Relaxed structures from a DFT study of BuNH2 adsorbed on 4H-SiC(0001), with one OH on each top Si atom

They can include metastable forms and reference structures, such as a clean host or a free molecule. Learned potentials proposed many of the starting structures, and made any amorphous part.

A slab (C52H35NO12Si48), relaxed in r2SCAN+rVV10 with the first 36 atoms held:
148
Lattice="10.6518 0 0 -5.3259 9.2248 0 0 0 32" pbc="T T F"
H 0 0 5
H 5.326 0 5
H 2.663 1.538 5
H 7.989 1.538 5
H 0 3.075 5
H 5.326 3.075 5
H -2.663 4.613 5
H 2.663 4.613 5
H 0 6.15 5
H 5.326 6.15 5
H -2.663 7.688 5
H 2.663 7.688 5
C 0 0 6.098
C 5.326 0 6.098
C 2.663 1.537 6.098
C 7.989 1.537 6.098
C 0 3.075 6.098
C 5.326 3.075 6.098
C -2.663 4.612 6.098
C 2.663 4.612 6.098
C 0 6.15 6.098
C 5.326 6.15 6.098
C -2.663 7.687 6.098
C 2.663 7.687 6.098
Si 3.551 0 6.729
Si 8.877 0 6.729
Si 0.888 1.537 6.729
Si 6.213 1.537 6.729
Si -1.775 3.075 6.729
Si 3.551 3.075 6.729
Si 0.888 4.612 6.729
Si 6.213 4.612 6.729
Si -1.775 6.15 6.729
Si 3.551 6.15 6.729
Si -4.438 7.687 6.729
Si 0.888 7.687 6.729
C 3.552 0 8.617
C 8.876 0.002 8.617
C 0.888 1.536 8.616
C 6.214 1.536 8.617
C -1.776 3.075 8.617
C 3.552 3.076 8.617
C 0.888 4.612 8.614
C 6.213 4.611 8.618
C -1.776 6.149 8.618
C 3.551 6.152 8.617
C -4.437 7.686 8.615
C 0.888 7.686 8.617
Si 2.664 1.539 9.244
Si 7.988 1.54 9.249
Si 0.001 3.074 9.243
Si 5.328 3.073 9.249
Si 2.663 4.614 9.243
Si 7.988 4.611 9.249
Si 0 6.147 9.245
Si 5.327 6.149 9.245
Si -2.662 7.688 9.245
Si 2.663 7.69 9.247
Si -5.325 9.222 9.244
Si 0.001 9.223 9.248
C 2.664 1.541 11.126
C 7.988 1.542 11.134
C 0.001 3.072 11.122
C 5.328 3.07 11.135
C 2.663 4.618 11.124
C 7.986 4.612 11.136
C 0 6.144 11.127
C 5.327 6.147 11.127
C -2.662 7.69 11.127
C 2.662 7.694 11.132
C 0.002 9.22 11.132
C 5.327 9.218 11.124
Si 1.776 0.005 11.757
Si 7.103 0.009 11.775
Si -0.884 1.531 11.758
Si 4.438 1.53 11.765
Si 1.776 3.082 11.756
Si 7.101 3.075 11.784
Si -0.888 4.604 11.762
Si 4.438 4.609 11.758
Si -3.55 6.155 11.763
Si 1.775 6.156 11.76
Si -0.886 7.68 11.762
Si 4.438 7.682 11.763
C 1.783 0.013 13.647
C -0.873 1.522 13.634
C 1.784 3.092 13.646
C 4.442 4.602 13.643
C 1.779 6.165 13.65
C 7.108 0.018 13.674
C 4.442 1.518 13.657
C 7.104 3.082 13.694
C -0.882 4.592 13.653
C -3.545 6.165 13.655
C -0.881 7.668 13.654
C 4.443 7.672 13.658
Si 8.024 1.548 14.31
Si 2.67 1.554 14.253
Si 0.016 3.051 14.254
Si 5.322 3.061 14.272
Si -2.65 4.629 14.27
Si 2.675 4.632 14.254
Si 0.012 6.126 14.259
Si 5.338 6.131 14.26
Si -2.65 7.705 14.257
Si 2.673 7.702 14.266
Si -5.311 9.21 14.254
Si 0.011 9.204 14.266
O 2.746 1.641 15.908
O 8.292 1.574 15.912
O 0.098 2.96 15.905
O 5.26 3.026 15.922
O -2.545 4.737 15.918
O 2.762 4.703 15.906
O 0.11 6.043 15.912
O 5.443 6.046 15.911
O 2.754 7.747 15.92
O -2.552 7.79 15.91
O -5.177 9.125 15.903
O 0.071 9.102 15.922
H -0.696 2.506 16.249
H 4.395 2.685 16.217
H 1.93 2.006 16.289
H 1.963 5.088 16.3
H 7.317 5.146 16.306
H -0.68 5.634 16.302
H 4.648 5.661 16.313
H 1.926 8.064 16.311
H -3.354 8.168 16.307
H -0.745 8.708 16.276
H 4.646 8.857 16.328
H 7.63 1.585 16.716
H 6.043 2.244 17.685
N 6.766 1.605 18
H 6.225 4.329 18.03
H 6.329 0.696 18.091
H -2.644 6.12 18.228
H 8.57 3.571 18.287
H 6.447 6.655 18.841
C 6.755 4.506 18.972
C -3.393 5.944 19.004
C 7.881 3.488 19.135
C 7.392 2.052 19.25
H 8.236 1.387 19.455
H 6.018 4.358 19.771
H 8.453 3.727 20.038
H -2.93 6.173 19.967
H 6.701 1.972 20.1

A slab (C52H35NO12Si48), relaxed in r2SCAN+rVV10 with the first 36 atoms held:
148
Lattice="10.6518 0 0 -5.3259 9.2248 0 0 0 32" pbc="T T F"
H 0 0 5
H 5.326 0 5
H 2.663 1.538 5
H 7.989 1.538 5
H 0 3.075 5
H 5.326 3.075 5
H -2.663 4.613 5
H 2.663 4.613 5
H 0 6.15 5
H 5.326 6.15 5
H -2.663 7.688 5
H 2.663 7.688 5
C 0 0 6.098
C 5.326 0 6.098
C 2.663 1.537 6.098
C 7.989 1.537 6.098
C 0 3.075 6.098
C 5.326 3.075 6.098
C -2.663 4.612 6.098
C 2.663 4.612 6.098
C 0 6.15 6.098
C 5.326 6.15 6.098
C -2.663 7.687 6.098
C 2.663 7.687 6.098
Si 3.551 0 6.729
Si 8.877 0 6.729
Si 0.888 1.537 6.729
Si 6.213 1.537 6.729
Si -1.775 3.075 6.729
Si 3.551 3.075 6.729
Si 0.888 4.612 6.729
Si 6.213 4.612 6.729
Si -1.775 6.15 6.729
Si 3.551 6.15 6.729
Si -4.438 7.687 6.729
Si 0.888 7.687 6.729
C 3.552 0.002 8.615
C 8.876 0.001 8.617
C 0.888 1.535 8.617
C 6.213 1.538 8.618
C -1.775 3.075 8.615
C 3.55 3.076 8.618
C 0.889 4.611 8.617
C 6.213 4.612 8.617
C -1.775 6.151 8.616
C 3.551 6.151 8.617
C 0.889 7.687 8.617
C 6.213 7.685 8.617
Si 5.327 -0.001 9.245
Si 2.663 1.538 9.245
Si 7.989 1.54 9.245
Si 0 3.073 9.244
Si 5.325 3.076 9.249
Si -2.662 4.613 9.243
Si 2.664 4.614 9.249
Si 0.001 6.148 9.245
Si 5.324 6.148 9.249
Si -2.662 7.69 9.243
Si 2.664 7.689 9.248
Si 5.325 9.222 9.248
C 2.663 1.54 11.128
C 7.988 1.543 11.128
C 0 3.069 11.125
C 5.324 3.074 11.135
C -2.662 4.615 11.123
C 2.665 4.618 11.134
C 0.001 6.146 11.127
C 5.325 6.145 11.133
C -2.662 7.694 11.123
C 2.664 7.692 11.133
C 0.001 9.222 11.128
C 5.324 9.218 11.132
Si 1.774 0.005 11.763
Si 7.102 0.007 11.763
Si 4.438 1.532 11.763
Si 9.764 1.531 11.762
Si 1.775 3.079 11.761
Si 7.1 3.083 11.763
Si -0.887 4.605 11.757
Si 4.438 4.611 11.781
Si -3.547 6.156 11.755
Si 1.775 6.157 11.766
Si -0.887 7.682 11.758
Si 4.439 7.678 11.775
C 1.779 3.086 13.647
C -0.879 4.595 13.647
C -3.536 6.167 13.63
C -0.88 7.673 13.648
C 1.778 0.015 13.658
C 7.108 0.019 13.655
C 4.443 1.522 13.654
C 9.767 1.522 13.653
C 7.105 3.094 13.655
C 4.442 4.604 13.687
C 1.779 6.168 13.659
C 4.443 7.669 13.673
Si 2.674 1.556 14.26
Si 8 1.562 14.261
Si 0.012 3.056 14.257
Si 5.336 3.058 14.271
Si -2.649 4.638 14.251
Si 2.664 4.627 14.275
Si 0.008 6.132 14.256
Si 5.361 6.138 14.301
Si -2.649 7.701 14.253
Si 2.672 7.707 14.268
Si -5.316 9.209 14.268
Si 0.012 9.207 14.257
O 2.777 1.638 15.912
O 8.098 1.645 15.914
O 5.427 2.943 15.922
O 0.098 2.985 15.91
O -2.574 4.733 15.902
O 2.64 4.665 15.923
O 0.083 6.05 15.911
O 5.625 6.11 15.901
O -2.52 7.788 15.903
O 2.722 7.814 15.926
O 0.107 9.121 15.91
O -5.233 9.162 15.922
H 7.277 5.185 16.237
H 1.986 2.034 16.311
H 7.308 2.048 16.311
H 4.638 2.515 16.293
H -0.699 2.593 16.303
H 1.792 5.01 16.25
H -0.733 5.684 16.292
H -3.343 8.085 16.32
H 1.915 8.237 16.267
H -0.69 8.727 16.302
H 4.595 8.836 16.317
H 4.95 6.053 16.698
H 3.327 6.54 17.825
H 3.832 5.002 18.005
N 4.145 5.965 17.992
H 5.842 3.916 18.165
H 8.32 4.022 18.385
H 6.85 6.169 18.382
H 7.683 2.553 19.123
C 6.291 4.223 19.115
C 7.697 3.643 19.199
C 6.277 5.745 19.214
C 4.875 6.342 19.209
H 4.94 7.433 19.228
H 5.666 3.803 19.914
H 8.178 3.906 20.145
H 4.337 6.034 20.116
H 6.783 6.058 20.135

A slab (C52H35NO12Si48), relaxed in r2SCAN+rVV10 with the first 36 atoms held:
148
Lattice="10.6518 0 0 -5.3259 9.2248 0 0 0 32" pbc="T T F"
H 0 0 5
H 5.326 0 5
H 2.663 1.538 5
H 7.989 1.538 5
H 0 3.075 5
H 5.326 3.075 5
H -2.663 4.613 5
H 2.663 4.613 5
H 0 6.15 5
H 5.326 6.15 5
H -2.663 7.688 5
H 2.663 7.688 5
C 0 0 6.098
C 5.326 0 6.098
C 2.663 1.537 6.098
C 7.989 1.537 6.098
C 0 3.075 6.098
C 5.326 3.075 6.098
C -2.663 4.612 6.098
C 2.663 4.612 6.098
C 0 6.15 6.098
C 5.326 6.15 6.098
C -2.663 7.687 6.098
C 2.663 7.687 6.098
Si 3.551 0 6.729
Si 8.877 0 6.729
Si 0.888 1.537 6.729
Si 6.213 1.537 6.729
Si -1.775 3.075 6.729
Si 3.551 3.075 6.729
Si 0.888 4.612 6.729
Si 6.213 4.612 6.729
Si -1.775 6.15 6.729
Si 3.551 6.15 6.729
Si -4.438 7.687 6.729
Si 0.888 7.687 6.729
C 3.551 0.001 8.617
C 8.878 0.001 8.615
C 0.887 1.538 8.618
C 6.214 1.535 8.617
C -1.775 3.076 8.618
C 3.551 3.075 8.615
C 0.887 4.612 8.617
C 6.215 4.611 8.617
C -1.775 6.151 8.617
C 3.551 6.151 8.616
C -4.437 7.687 8.617
C 0.887 7.685 8.618
Si 0.001 -0.001 9.245
Si 2.663 1.54 9.245
Si 7.989 1.538 9.245
Si -0.001 3.076 9.249
Si 5.326 3.072 9.244
Si -2.661 4.614 9.249
Si 2.663 4.613 9.243
Si -0.001 6.148 9.249
Si 5.327 6.148 9.244
Si -2.662 7.689 9.248
Si 2.663 7.69 9.244
Si 0 9.222 9.248
C 2.663 1.543 11.129
C 7.99 1.54 11.127
C -0.002 3.074 11.136
C 5.326 3.069 11.125
C -2.661 4.617 11.134
C 2.664 4.615 11.123
C -0.001 6.145 11.134
C 5.327 6.146 11.126
C -2.661 7.692 11.132
C 2.664 7.694 11.125
C -5.325 9.222 11.128
C -0.001 9.218 11.133
Si 1.776 0.007 11.763
Si 7.101 0.005 11.764
Si 4.438 1.531 11.761
Si 9.764 1.532 11.763
Si 1.775 3.083 11.763
Si 7.101 3.079 11.759
Si -0.888 4.611 11.783
Si 4.439 4.605 11.757
Si -3.551 6.157 11.765
Si 1.778 6.156 11.758
Si -0.886 7.678 11.775
Si 4.439 7.682 11.758
C 7.105 3.086 13.645
C 4.447 4.594 13.646
C 1.788 6.166 13.635
C 4.446 7.673 13.648
C 1.782 0.019 13.656
C 7.105 0.015 13.66
C 4.442 1.522 13.653
C 9.77 1.522 13.654
C 1.78 3.095 13.655
C -0.884 4.604 13.69
C -3.547 6.169 13.656
C -0.882 7.668 13.673
Si 2.674 1.561 14.26
Si 8.001 1.557 14.261
Si 0.012 3.057 14.271
Si 5.338 3.055 14.255
Si -2.664 4.627 14.271
Si 2.679 4.637 14.253
Si 0.032 6.138 14.307
Si 5.334 6.131 14.255
Si -2.653 7.706 14.268
Si 2.677 7.702 14.255
Si -5.314 9.206 14.258
Si 0.01 9.209 14.269
O 2.767 1.641 15.914
O 8.107 1.641 15.913
O 0.113 2.938 15.92
O 5.428 2.985 15.908
O -2.696 4.67 15.918
O 2.764 4.736 15.904
O 5.409 6.045 15.91
O 0.292 6.111 15.91
O -2.593 7.804 15.925
O 2.809 7.786 15.904
O -5.22 9.121 15.912
O 0.09 9.161 15.922
H 7.09 4.977 16.238
H 1.982 5.214 16.242
H 1.965 2.028 16.303
H 7.314 2.03 16.314
H -0.677 2.515 16.295
H 4.631 2.598 16.304
H 4.592 5.677 16.288
H 1.985 8.072 16.327
H -3.396 8.222 16.28
H 4.635 8.726 16.302
H -0.733 8.83 16.315
H -0.365 6.086 16.712
H -2.115 6.212 17.715
H -1.496 3.989 17.942
H 0.941 4.469 17.976
N -1.177 6.025 18.049
H 2.594 2.688 18.622
H 0.121 2.224 18.668
C -1.065 4.691 18.658
H -0.93 6.751 18.713
C 0.39 4.338 18.91
C 0.581 2.906 19.392
C 2.052 2.55 19.561
H -1.643 4.611 19.588
H 0.823 5.035 19.64
H 2.183 1.514 19.876
H 0.048 2.755 20.337
H 2.527 3.19 20.309

A slab (C52H35NO12Si48), relaxed in r2SCAN+rVV10 with the first 36 atoms held:
148
Lattice="10.6518 0 0 -5.3259 9.2248 0 0 0 32" pbc="T T F"
H 0 0 5
H 5.326 0 5
H 2.663 1.538 5
H 7.989 1.538 5
H 0 3.075 5
H 5.326 3.075 5
H -2.663 4.613 5
H 2.663 4.613 5
H 0 6.15 5
H 5.326 6.15 5
H -2.663 7.688 5
H 2.663 7.688 5
C 0 0 6.098
C 5.326 0 6.098
C 2.663 1.537 6.098
C 7.989 1.537 6.098
C 0 3.075 6.098
C 5.326 3.075 6.098
C -2.663 4.612 6.098
C 2.663 4.612 6.098
C 0 6.15 6.098
C 5.326 6.15 6.098
C -2.663 7.687 6.098
C 2.663 7.687 6.098
Si 3.551 0 6.729
Si 8.877 0 6.729
Si 0.888 1.537 6.729
Si 6.213 1.537 6.729
Si -1.775 3.075 6.729
Si 3.551 3.075 6.729
Si 0.888 4.612 6.729
Si 6.213 4.612 6.729
Si -1.775 6.15 6.729
Si 3.551 6.15 6.729
Si -4.438 7.687 6.729
Si 0.888 7.687 6.729
C 3.552 0.001 8.617
C 8.876 0.001 8.617
C 0.888 1.537 8.615
C 6.214 1.536 8.618
C 3.551 3.077 8.617
C 8.876 3.074 8.618
C 0.888 4.611 8.617
C 6.214 4.611 8.615
C -1.774 6.15 8.617
C 3.55 6.152 8.617
C -4.438 7.686 8.616
C 0.888 7.686 8.617
Si 0.001 -0.001 9.244
Si 2.663 1.54 9.243
Si 7.988 1.537 9.25
Si 0 3.072 9.245
Si 5.327 3.074 9.245
Si -2.663 4.613 9.245
Si 2.663 4.615 9.247
Si 0.001 6.148 9.248
Si 5.326 6.147 9.244
Si -2.662 7.689 9.244
Si 2.662 7.69 9.249
Si 0.002 9.223 9.249
C 2.663 1.543 11.124
C 7.987 1.538 11.137
C -0.001 3.069 11.128
C 5.327 3.072 11.128
C -2.662 4.615 11.127
C 2.662 4.619 11.131
C 0.002 6.145 11.132
C 5.327 6.144 11.124
C -2.662 7.691 11.127
C 2.662 7.694 11.134
C -5.325 9.222 11.125
C 0.002 9.22 11.135
Si 1.776 0.007 11.758
Si 7.101 0.002 11.784
Si 4.438 1.534 11.76
Si 9.764 1.529 11.765
Si 1.774 3.081 11.76
Si 7.101 3.08 11.764
Si -0.887 4.605 11.761
Si 4.438 4.607 11.763
Si -3.55 6.155 11.758
Si 1.778 6.16 11.774
Si -0.888 7.68 11.764
Si 4.441 7.681 11.759
C 1.784 0.018 13.648
C 4.441 1.527 13.646
C 1.778 3.091 13.65
C -3.544 6.165 13.648
C 4.45 7.671 13.636
C 7.103 0.011 13.693
C 9.768 1.517 13.659
C 7.107 3.092 13.657
C -0.882 4.593 13.652
C 4.442 4.597 13.657
C 1.784 6.172 13.67
C -0.884 7.669 13.656
Si 2.674 1.559 14.257
Si 7.999 1.557 14.275
Si 0.011 3.053 14.26
Si 5.336 3.057 14.26
Si -2.651 4.632 14.257
Si 2.672 4.629 14.262
Si 0.013 6.13 14.261
Si 5.339 6.135 14.254
Si -2.655 7.705 14.255
Si 2.693 7.705 14.312
Si -5.311 9.199 14.255
Si -0.004 9.21 14.274
O 2.761 1.635 15.91
O 8.085 1.668 15.928
O 0.108 2.971 15.914
O 5.436 2.971 15.913
O -2.559 4.714 15.911
O 2.748 4.674 15.915
O 0.082 6.024 15.912
O 5.467 6.05 15.904
O 2.941 7.723 15.916
O -2.574 7.785 15.91
O -5.224 9.103 15.906
O -0.048 9.169 15.922
H 4.649 8.623 16.247
H -0.88 8.776 16.241
H 1.967 2.032 16.303
H 7.319 2.146 16.286
H -0.682 2.566 16.307
H 4.644 2.572 16.306
H 1.931 5.029 16.302
H 7.3 5.118 16.301
H -0.725 5.624 16.279
H 4.647 5.754 16.326
H -3.382 8.165 16.294
H 2.397 8.111 16.716
H 6.481 0.108 17.724
H 2.582 6.176 18.019
H 0.264 7.217 17.97
N 1.784 8.608 18.052
H 0.507 4.828 18.379
H 2.729 3.676 18.455
C 1.045 7.502 18.677
H 2.457 9.019 18.689
C 1.963 6.311 18.912
C 1.205 5.021 19.202
C 2.135 3.824 19.361
H 1.576 2.905 19.549
H 0.557 7.801 19.614
H 2.656 6.527 19.735
H 0.593 5.144 20.102
H 2.828 3.971 20.193
